Relaxed structures from a DFT study of Ir(CH3C(O)CC(CH3)O)(CO)2 adsorbed on Ir(111) precovered with 5.0 O per nm²

They can include metastable forms and reference structures, such as a clean host or a free molecule. Learned potentials proposed many of the starting structures, and made any amorphous part.

A slab (C7H6Ir151O12), relaxed in rev-vdW-DF2 with the first 100 atoms held:
176
Lattice="13.643 0 0 -6.8215 11.8152 0 0 0 30" pbc="T T F"
Ir 1.364 0.788 6
Ir 4.093 0.788 6
Ir 6.821 0.788 6
Ir 9.55 0.788 6
Ir 12.279 0.788 6
Ir 0 3.151 6
Ir 2.729 3.151 6
Ir 5.457 3.151 6
Ir 8.186 3.151 6
Ir 10.914 3.151 6
Ir -1.364 5.514 6
Ir 1.364 5.514 6
Ir 4.093 5.514 6
Ir 6.822 5.514 6
Ir 9.55 5.514 6
Ir -2.729 7.877 6
Ir 0 7.877 6
Ir 2.729 7.877 6
Ir 5.457 7.877 6
Ir 8.186 7.877 6
Ir -4.093 10.24 6
Ir -1.364 10.24 6
Ir 1.364 10.24 6
Ir 4.093 10.24 6
Ir 6.822 10.24 6
Ir 0 0 8.228
Ir 2.729 0 8.228
Ir 5.457 0 8.228
Ir 8.186 0 8.228
Ir 10.914 0 8.228
Ir -1.364 2.363 8.228
Ir 1.364 2.363 8.228
Ir 4.093 2.363 8.228
Ir 6.822 2.363 8.228
Ir 9.55 2.363 8.228
Ir -2.729 4.726 8.228
Ir 0 4.726 8.228
Ir 2.729 4.726 8.228
Ir 5.457 4.726 8.228
Ir 8.186 4.726 8.228
Ir -4.093 7.089 8.228
Ir -1.364 7.089 8.228
Ir 1.364 7.089 8.228
Ir 4.093 7.089 8.228
Ir 6.821 7.089 8.228
Ir -5.457 9.452 8.228
Ir -2.729 9.452 8.228
Ir 0 9.452 8.228
Ir 2.729 9.452 8.228
Ir 5.457 9.452 8.228
Ir 0 1.575 10.456
Ir 2.729 1.575 10.456
Ir 5.457 1.575 10.456
Ir 8.186 1.575 10.456
Ir 10.914 1.575 10.456
Ir -1.364 3.938 10.456
Ir 1.364 3.938 10.456
Ir 4.093 3.938 10.456
Ir 6.822 3.938 10.456
Ir 9.55 3.938 10.456
Ir -2.729 6.301 10.456
Ir 0 6.301 10.456
Ir 2.729 6.301 10.456
Ir 5.457 6.301 10.456
Ir 8.186 6.301 10.456
Ir -4.093 8.665 10.456
Ir -1.364 8.665 10.456
Ir 1.364 8.665 10.456
Ir 4.093 8.665 10.456
Ir 6.821 8.665 10.456
Ir -5.457 11.027 10.456
Ir -2.729 11.027 10.456
Ir 0 11.027 10.456
Ir 2.729 11.027 10.456
Ir 5.457 11.027 10.456
Ir 1.364 0.788 12.684
Ir 4.093 0.788 12.684
Ir 6.821 0.788 12.684
Ir 9.55 0.788 12.684
Ir 12.279 0.788 12.684
Ir 0 3.151 12.684
Ir 2.729 3.151 12.684
Ir 5.457 3.151 12.684
Ir 8.186 3.151 12.684
Ir 10.914 3.151 12.684
Ir -1.364 5.514 12.684
Ir 1.364 5.514 12.684
Ir 4.093 5.514 12.684
Ir 6.822 5.514 12.684
Ir 9.55 5.514 12.684
Ir -2.729 7.877 12.684
Ir 0 7.877 12.684
Ir 2.729 7.877 12.684
Ir 5.457 7.877 12.684
Ir 8.186 7.877 12.684
Ir -4.093 10.24 12.684
Ir -1.364 10.24 12.684
Ir 1.364 10.24 12.684
Ir 4.093 10.24 12.684
Ir 6.822 10.24 12.684
Ir 8.18 0.013 14.896
Ir 4.08 2.347 14.909
Ir -1.348 2.367 14.929
Ir 1.353 2.371 14.919
Ir 6.813 2.357 14.872
Ir 9.568 2.36 14.902
Ir -0.011 4.725 14.883
Ir 2.742 4.715 14.903
Ir 5.472 4.73 14.917
Ir 8.179 4.724 14.904
Ir 10.905 4.732 14.947
Ir -4.083 7.103 14.931
Ir -1.363 7.08 14.933
Ir 1.363 7.101 14.892
Ir 4.085 7.078 14.903
Ir 6.824 7.095 14.884
Ir -2.725 9.444 14.915
Ir 2.743 9.445 14.896
Ir -5.455 9.455 14.934
Ir -0.007 9.453 14.898
Ir 5.464 9.468 14.902
Ir -6.81 11.809 14.9
Ir -4.086 11.811 14.872
Ir -1.365 11.811 14.917
Ir 4.08 11.803 14.896
Ir 5.415 1.51 17.149
Ir 10.909 1.545 17.097
Ir 2.708 1.597 17.102
Ir 8.216 1.572 17.125
Ir -1.399 3.938 17.126
Ir 4.098 3.939 17.102
Ir 9.543 3.913 17.088
Ir 1.381 3.952 17.114
Ir 0.048 6.329 17.093
Ir 2.722 6.305 17.108
Ir 5.455 6.306 17.12
Ir 8.165 6.298 17.063
Ir -1.344 8.639 17.102
Ir 1.399 8.674 17.111
Ir 4.1 8.66 17.125
Ir 6.788 8.692 17.11
Ir -2.655 11.041 17.148
Ir 2.703 11.02 17.107
Ir 5.429 11.024 17.126
Ir -0.032 11.085 17.135
Ir 0.006 1.638 17.189
Ir 6.81 3.991 17.212
Ir -2.666 6.298 17.249
Ir -4.108 8.609 17.204
Ir -5.481 10.979 17.22
O 5.389 3.092 18.437
O -3.975 10.248 18.443
O 1.327 10.246 18.432
O 1.409 0.821 18.456
O 12.216 0.778 18.451
O 8.226 3.115 18.458
O 1.369 5.51 18.463
O 5.45 7.877 18.462
O -1.452 4.065 19.198
O -1.362 8.655 19.158
C -2.062 6.367 19.26
Ir 9.38 6.793 19.3
C -1.688 5.102 19.892
C -1.661 7.634 19.865
C 8.426 8.053 20.302
C 8.846 5.387 20.421
O 7.856 8.859 20.9
O 8.47 4.566 21.139
C -1.463 7.89 21.336
C -1.514 4.865 21.366
H -1.493 3.782 21.534
H -1.551 8.972 21.497
H -0.444 7.592 21.631
H -0.55 5.281 21.699
H -2.311 5.317 21.966
H -2.185 7.367 21.969

A slab (C7H6Ir151O12), relaxed in rev-vdW-DF2 with the first 100 atoms held:
176
Lattice="13.643 0 0 -6.8215 11.8152 0 0 0 30" pbc="T T F"
Ir 1.364 0.788 6
Ir 4.093 0.788 6
Ir 6.821 0.788 6
Ir 9.55 0.788 6
Ir 12.279 0.788 6
Ir 0 3.151 6
Ir 2.729 3.151 6
Ir 5.457 3.151 6
Ir 8.186 3.151 6
Ir 10.914 3.151 6
Ir -1.364 5.514 6
Ir 1.364 5.514 6
Ir 4.093 5.514 6
Ir 6.822 5.514 6
Ir 9.55 5.514 6
Ir -2.729 7.877 6
Ir 0 7.877 6
Ir 2.729 7.877 6
Ir 5.457 7.877 6
Ir 8.186 7.877 6
Ir -4.093 10.24 6
Ir -1.364 10.24 6
Ir 1.364 10.24 6
Ir 4.093 10.24 6
Ir 6.822 10.24 6
Ir 0 0 8.228
Ir 2.729 0 8.228
Ir 5.457 0 8.228
Ir 8.186 0 8.228
Ir 10.914 0 8.228
Ir -1.364 2.363 8.228
Ir 1.364 2.363 8.228
Ir 4.093 2.363 8.228
Ir 6.822 2.363 8.228
Ir 9.55 2.363 8.228
Ir -2.729 4.726 8.228
Ir 0 4.726 8.228
Ir 2.729 4.726 8.228
Ir 5.457 4.726 8.228
Ir 8.186 4.726 8.228
Ir -4.093 7.089 8.228
Ir -1.364 7.089 8.228
Ir 1.364 7.089 8.228
Ir 4.093 7.089 8.228
Ir 6.821 7.089 8.228
Ir -5.457 9.452 8.228
Ir -2.729 9.452 8.228
Ir 0 9.452 8.228
Ir 2.729 9.452 8.228
Ir 5.457 9.452 8.228
Ir 0 1.575 10.456
Ir 2.729 1.575 10.456
Ir 5.457 1.575 10.456
Ir 8.186 1.575 10.456
Ir 10.914 1.575 10.456
Ir -1.364 3.938 10.456
Ir 1.364 3.938 10.456
Ir 4.093 3.938 10.456
Ir 6.822 3.938 10.456
Ir 9.55 3.938 10.456
Ir -2.729 6.301 10.456
Ir 0 6.301 10.456
Ir 2.729 6.301 10.456
Ir 5.457 6.301 10.456
Ir 8.186 6.301 10.456
Ir -4.093 8.665 10.456
Ir -1.364 8.665 10.456
Ir 1.364 8.665 10.456
Ir 4.093 8.665 10.456
Ir 6.821 8.665 10.456
Ir -5.457 11.027 10.456
Ir -2.729 11.027 10.456
Ir 0 11.027 10.456
Ir 2.729 11.027 10.456
Ir 5.457 11.027 10.456
Ir 1.364 0.788 12.684
Ir 4.093 0.788 12.684
Ir 6.821 0.788 12.684
Ir 9.55 0.788 12.684
Ir 12.279 0.788 12.684
Ir 0 3.151 12.684
Ir 2.729 3.151 12.684
Ir 5.457 3.151 12.684
Ir 8.186 3.151 12.684
Ir 10.914 3.151 12.684
Ir -1.364 5.514 12.684
Ir 1.364 5.514 12.684
Ir 4.093 5.514 12.684
Ir 6.822 5.514 12.684
Ir 9.55 5.514 12.684
Ir -2.729 7.877 12.684
Ir 0 7.877 12.684
Ir 2.729 7.877 12.684
Ir 5.457 7.877 12.684
Ir 8.186 7.877 12.684
Ir -4.093 10.24 12.684
Ir -1.364 10.24 12.684
Ir 1.364 10.24 12.684
Ir 4.093 10.24 12.684
Ir 6.822 10.24 12.684
Ir 2.736 0.008 14.935
Ir 10.913 -0.001 14.874
Ir 1.342 2.354 14.903
Ir 4.096 2.37 14.907
Ir 6.84 2.358 14.918
Ir 9.562 2.364 14.927
Ir 12.266 2.357 14.9
Ir -2.724 4.719 14.874
Ir 0.014 4.735 14.91
Ir 2.727 4.727 14.867
Ir 5.445 4.711 14.904
Ir 8.184 4.715 14.872
Ir -1.374 7.083 14.899
Ir 1.373 7.088 14.9
Ir 4.108 7.106 14.93
Ir 6.821 7.071 14.929
Ir 9.537 7.085 14.91
Ir -5.444 9.458 14.908
Ir -2.725 9.459 14.932
Ir -0.01 9.46 14.885
Ir 2.715 9.457 14.917
Ir 5.468 9.467 14.9
Ir -1.374 11.813 14.916
Ir 1.367 11.807 14.921
Ir 6.823 11.793 14.919
Ir -0.012 1.559 17.076
Ir 2.709 1.606 17.078
Ir 5.483 1.59 17.099
Ir 8.174 1.629 17.102
Ir 9.595 3.943 17.131
Ir -1.319 3.962 17.061
Ir 1.302 3.955 17.138
Ir -2.718 6.283 17.093
Ir 0.014 6.265 17.129
Ir 2.723 6.331 17.104
Ir -4.077 8.637 17.088
Ir -1.366 8.645 17.111
Ir 1.345 8.656 17.107
Ir 4.09 8.687 17.085
Ir 6.842 8.674 17.067
Ir -0.015 11.022 17.103
Ir 10.927 1.655 17.226
Ir 4.099 3.913 17.209
Ir 6.822 3.863 17.152
Ir 8.189 6.323 17.185
Ir 5.454 6.378 17.191
Ir -5.408 11.041 17.175
Ir 2.66 10.982 17.227
Ir 5.534 10.997 17.231
Ir -2.755 11.016 17.279
O 9.469 0.829 18.445
O 6.814 5.437 18.418
O 4.037 5.58 18.446
O -0.003 7.854 18.444
O 12.346 0.84 18.48
O 2.626 3.15 18.451
O 9.618 5.506 18.451
O 4.1 10.163 18.477
C -4.153 11.035 18.91
O -4.145 8.664 19.151
Ir 5.638 0.047 19.267
C -4.23 9.807 19.695
C 2.712 0.43 19.796
H 0.567 0.452 20.122
H 1.368 2.052 20.114
O 3.813 0.897 20.184
C 6.854 1.09 20.248
C 1.47 0.999 20.417
C -0.967 10.343 20.362
O 7.59 1.736 20.854
O -0.792 9.416 21.025
C -4.424 9.797 21.181
H -5.454 10.111 21.418
H 1.592 0.995 21.511
H -4.268 8.781 21.562
H -3.739 10.494 21.684

A slab (C7H6Ir151O12), relaxed in rev-vdW-DF2 with the first 100 atoms held:
176
Lattice="13.643 0 0 -6.8215 11.8152 0 0 0 30" pbc="T T F"
Ir 1.364 0.788 6
Ir 4.093 0.788 6
Ir 6.821 0.788 6
Ir 9.55 0.788 6
Ir 12.279 0.788 6
Ir 0 3.151 6
Ir 2.729 3.151 6
Ir 5.457 3.151 6
Ir 8.186 3.151 6
Ir 10.914 3.151 6
Ir -1.364 5.514 6
Ir 1.364 5.514 6
Ir 4.093 5.514 6
Ir 6.822 5.514 6
Ir 9.55 5.514 6
Ir -2.729 7.877 6
Ir 0 7.877 6
Ir 2.729 7.877 6
Ir 5.457 7.877 6
Ir 8.186 7.877 6
Ir -4.093 10.24 6
Ir -1.364 10.24 6
Ir 1.364 10.24 6
Ir 4.093 10.24 6
Ir 6.822 10.24 6
Ir 0 0 8.228
Ir 2.729 0 8.228
Ir 5.457 0 8.228
Ir 8.186 0 8.228
Ir 10.914 0 8.228
Ir -1.364 2.363 8.228
Ir 1.364 2.363 8.228
Ir 4.093 2.363 8.228
Ir 6.822 2.363 8.228
Ir 9.55 2.363 8.228
Ir -2.729 4.726 8.228
Ir 0 4.726 8.228
Ir 2.729 4.726 8.228
Ir 5.457 4.726 8.228
Ir 8.186 4.726 8.228
Ir -4.093 7.089 8.228
Ir -1.364 7.089 8.228
Ir 1.364 7.089 8.228
Ir 4.093 7.089 8.228
Ir 6.821 7.089 8.228
Ir -5.457 9.452 8.228
Ir -2.729 9.452 8.228
Ir 0 9.452 8.228
Ir 2.729 9.452 8.228
Ir 5.457 9.452 8.228
Ir 0 1.575 10.456
Ir 2.729 1.575 10.456
Ir 5.457 1.575 10.456
Ir 8.186 1.575 10.456
Ir 10.914 1.575 10.456
Ir -1.364 3.938 10.456
Ir 1.364 3.938 10.456
Ir 4.093 3.938 10.456
Ir 6.822 3.938 10.456
Ir 9.55 3.938 10.456
Ir -2.729 6.301 10.456
Ir 0 6.301 10.456
Ir 2.729 6.301 10.456
Ir 5.457 6.301 10.456
Ir 8.186 6.301 10.456
Ir -4.093 8.665 10.456
Ir -1.364 8.665 10.456
Ir 1.364 8.665 10.456
Ir 4.093 8.665 10.456
Ir 6.821 8.665 10.456
Ir -5.457 11.027 10.456
Ir -2.729 11.027 10.456
Ir 0 11.027 10.456
Ir 2.729 11.027 10.456
Ir 5.457 11.027 10.456
Ir 1.364 0.788 12.684
Ir 4.093 0.788 12.684
Ir 6.821 0.788 12.684
Ir 9.55 0.788 12.684
Ir 12.279 0.788 12.684
Ir 0 3.151 12.684
Ir 2.729 3.151 12.684
Ir 5.457 3.151 12.684
Ir 8.186 3.151 12.684
Ir 10.914 3.151 12.684
Ir -1.364 5.514 12.684
Ir 1.364 5.514 12.684
Ir 4.093 5.514 12.684
Ir 6.822 5.514 12.684
Ir 9.55 5.514 12.684
Ir -2.729 7.877 12.684
Ir 0 7.877 12.684
Ir 2.729 7.877 12.684
Ir 5.457 7.877 12.684
Ir 8.186 7.877 12.684
Ir -4.093 10.24 12.684
Ir -1.364 10.24 12.684
Ir 1.364 10.24 12.684
Ir 4.093 10.24 12.684
Ir 6.822 10.24 12.684
Ir 2.735 0.013 14.902
Ir 8.181 0.014 14.899
Ir -1.364 2.371 14.901
Ir 1.354 2.368 14.92
Ir 4.096 2.357 14.877
Ir 6.816 2.357 14.874
Ir 9.566 2.358 14.899
Ir -0.001 4.714 14.909
Ir 2.742 4.718 14.899
Ir 5.459 4.717 14.944
Ir 8.174 4.725 14.909
Ir 10.903 4.736 14.942
Ir -4.083 7.103 14.928
Ir -1.364 7.08 14.935
Ir 1.365 7.103 14.892
Ir 4.084 7.076 14.906
Ir 6.82 7.088 14.885
Ir -2.728 9.446 14.912
Ir 2.743 9.444 14.895
Ir 8.182 9.44 14.905
Ir -0.007 9.455 14.896
Ir 5.463 9.467 14.899
Ir -6.807 11.811 14.904
Ir -1.364 11.812 14.921
Ir 4.081 11.806 14.896
Ir 10.921 1.546 17.11
Ir -0.002 1.554 17.117
Ir 2.696 1.569 17.104
Ir 8.226 1.571 17.121
Ir -1.396 3.945 17.122
Ir 9.553 3.906 17.087
Ir 0.042 6.339 17.077
Ir 2.72 6.329 17.118
Ir 5.454 6.309 17.12
Ir 8.17 6.303 17.065
Ir -1.35 8.644 17.106
Ir 1.389 8.69 17.104
Ir 4.102 8.666 17.125
Ir 6.789 8.689 17.109
Ir -5.443 11.006 17.11
Ir 2.72 11.018 17.113
Ir 5.453 11.035 17.117
Ir -2.699 11.072 17.13
Ir -0.034 11.07 17.132
Ir 5.463 1.493 17.163
Ir 1.306 3.909 17.18
Ir 4.105 3.985 17.215
Ir 6.827 3.99 17.208
Ir -2.676 6.298 17.248
Ir -4.115 8.63 17.214
O 5.471 3.046 18.433
O 2.71 3.097 18.446
O 1.331 10.249 18.434
O 12.278 0.789 18.457
O 8.239 3.123 18.455
O 1.342 5.568 18.456
O 5.454 7.885 18.463
O -4.057 10.297 18.45
O -1.475 4.055 19.196
O -1.363 8.653 19.16
C -2.065 6.364 19.257
Ir 9.379 6.81 19.304
C -1.704 5.094 19.889
C -1.656 7.627 19.864
C 8.414 8.064 20.301
C 8.843 5.403 20.424
O 7.834 8.866 20.896
O 8.463 4.581 21.138
C -1.435 7.874 21.334
C -1.539 4.853 21.363
H -1.547 3.769 21.53
H -1.494 8.957 21.498
H -0.421 7.548 21.616
H -0.565 5.243 21.697
H -2.325 5.325 21.962
H -2.162 7.367 21.973

A slab (C7H6Ir151O12), relaxed in rev-vdW-DF2 with the first 100 atoms held:
176
Lattice="13.643 0 0 -6.8215 11.8152 0 0 0 30" pbc="T T F"
Ir 1.364 0.788 6
Ir 4.093 0.788 6
Ir 6.821 0.788 6
Ir 9.55 0.788 6
Ir 12.279 0.788 6
Ir 0 3.151 6
Ir 2.729 3.151 6
Ir 5.457 3.151 6
Ir 8.186 3.151 6
Ir 10.914 3.151 6
Ir -1.364 5.514 6
Ir 1.364 5.514 6
Ir 4.093 5.514 6
Ir 6.822 5.514 6
Ir 9.55 5.514 6
Ir -2.729 7.877 6
Ir 0 7.877 6
Ir 2.729 7.877 6
Ir 5.457 7.877 6
Ir 8.186 7.877 6
Ir -4.093 10.24 6
Ir -1.364 10.24 6
Ir 1.364 10.24 6
Ir 4.093 10.24 6
Ir 6.822 10.24 6
Ir 0 0 8.228
Ir 2.729 0 8.228
Ir 5.457 0 8.228
Ir 8.186 0 8.228
Ir 10.914 0 8.228
Ir -1.364 2.363 8.228
Ir 1.364 2.363 8.228
Ir 4.093 2.363 8.228
Ir 6.822 2.363 8.228
Ir 9.55 2.363 8.228
Ir -2.729 4.726 8.228
Ir 0 4.726 8.228
Ir 2.729 4.726 8.228
Ir 5.457 4.726 8.228
Ir 8.186 4.726 8.228
Ir -4.093 7.089 8.228
Ir -1.364 7.089 8.228
Ir 1.364 7.089 8.228
Ir 4.093 7.089 8.228
Ir 6.821 7.089 8.228
Ir -5.457 9.452 8.228
Ir -2.729 9.452 8.228
Ir 0 9.452 8.228
Ir 2.729 9.452 8.228
Ir 5.457 9.452 8.228
Ir 0 1.575 10.456
Ir 2.729 1.575 10.456
Ir 5.457 1.575 10.456
Ir 8.186 1.575 10.456
Ir 10.914 1.575 10.456
Ir -1.364 3.938 10.456
Ir 1.364 3.938 10.456
Ir 4.093 3.938 10.456
Ir 6.822 3.938 10.456
Ir 9.55 3.938 10.456
Ir -2.729 6.301 10.456
Ir 0 6.301 10.456
Ir 2.729 6.301 10.456
Ir 5.457 6.301 10.456
Ir 8.186 6.301 10.456
Ir -4.093 8.665 10.456
Ir -1.364 8.665 10.456
Ir 1.364 8.665 10.456
Ir 4.093 8.665 10.456
Ir 6.821 8.665 10.456
Ir -5.457 11.027 10.456
Ir -2.729 11.027 10.456
Ir 0 11.027 10.456
Ir 2.729 11.027 10.456
Ir 5.457 11.027 10.456
Ir 1.364 0.788 12.684
Ir 4.093 0.788 12.684
Ir 6.821 0.788 12.684
Ir 9.55 0.788 12.684
Ir 12.279 0.788 12.684
Ir 0 3.151 12.684
Ir 2.729 3.151 12.684
Ir 5.457 3.151 12.684
Ir 8.186 3.151 12.684
Ir 10.914 3.151 12.684
Ir -1.364 5.514 12.684
Ir 1.364 5.514 12.684
Ir 4.093 5.514 12.684
Ir 6.822 5.514 12.684
Ir 9.55 5.514 12.684
Ir -2.729 7.877 12.684
Ir 0 7.877 12.684
Ir 2.729 7.877 12.684
Ir 5.457 7.877 12.684
Ir 8.186 7.877 12.684
Ir -4.093 10.24 12.684
Ir -1.364 10.24 12.684
Ir 1.364 10.24 12.684
Ir 4.093 10.24 12.684
Ir 6.822 10.24 12.684
Ir 2.725 0.009 14.868
Ir 8.186 0.011 14.914
Ir -1.363 2.375 14.902
Ir 1.366 2.366 14.921
Ir 4.089 2.372 14.878
Ir 6.812 2.374 14.924
Ir 9.561 2.357 14.899
Ir -0.002 4.721 14.872
Ir 2.729 4.721 14.877
Ir 5.482 4.74 14.94
Ir 8.187 4.735 14.87
Ir 10.899 4.733 14.923
Ir -4.085 7.094 14.937
Ir -1.353 7.087 14.9
Ir 1.364 7.085 14.9
Ir 4.094 7.079 14.949
Ir 6.817 7.095 14.901
Ir -0.011 9.449 14.897
Ir 2.731 9.446 14.911
Ir 8.188 9.441 14.921
Ir -2.727 9.468 14.897
Ir 5.449 9.452 14.935
Ir -6.816 11.811 14.902
Ir -1.374 11.812 14.91
Ir 4.094 11.802 14.881
Ir 8.184 1.542 17.111
Ir 0.039 1.601 17.13
Ir 5.451 1.582 17.113
Ir 10.931 1.557 17.107
Ir -1.39 3.917 17.099
Ir 4.098 3.936 17.065
Ir 9.552 3.904 17.123
Ir 2.697 6.283 17.081
Ir 8.206 6.316 17.132
Ir -1.307 8.703 17.142
Ir 1.32 8.674 17.091
Ir 6.818 8.704 17.096
Ir -5.466 11.048 17.103
Ir -0.001 11.013 17.056
Ir 5.46 11.039 17.108
Ir 2.706 11.059 17.095
Ir 2.68 1.638 17.166
Ir 1.377 3.873 17.154
Ir 6.764 3.885 17.208
Ir -2.804 6.253 17.195
Ir 0.018 6.327 17.204
Ir -4.13 8.637 17.17
Ir -2.698 11.05 17.207
Ir 5.339 6.338 17.276
Ir 4.09 8.672 17.278
O 12.296 0.801 18.442
O -1.396 5.446 18.437
O 6.859 5.543 18.424
O -2.665 7.912 18.421
O -4.169 10.255 18.436
O 4.064 0.895 18.45
O 8.234 3.088 18.454
O 1.4 5.432 18.452
C 4.71 7.512 18.945
O 6.811 8.615 19.156
Ir 2.525 9.641 19.254
C 5.834 8.037 19.721
C 3.644 6.933 19.824
H 2.934 4.948 20.131
H 4.725 5.081 20.131
O 2.679 7.642 20.203
C 1.004 10.233 20.174
C 3.79 5.57 20.434
C 3.727 10.585 20.361
O 0.073 10.614 20.739
O 4.444 11.197 21.026
C 5.928 7.916 21.21
H 3.741 5.665 21.53
H 6.224 6.884 21.463
H 6.696 8.602 21.586
H 4.967 8.122 21.701
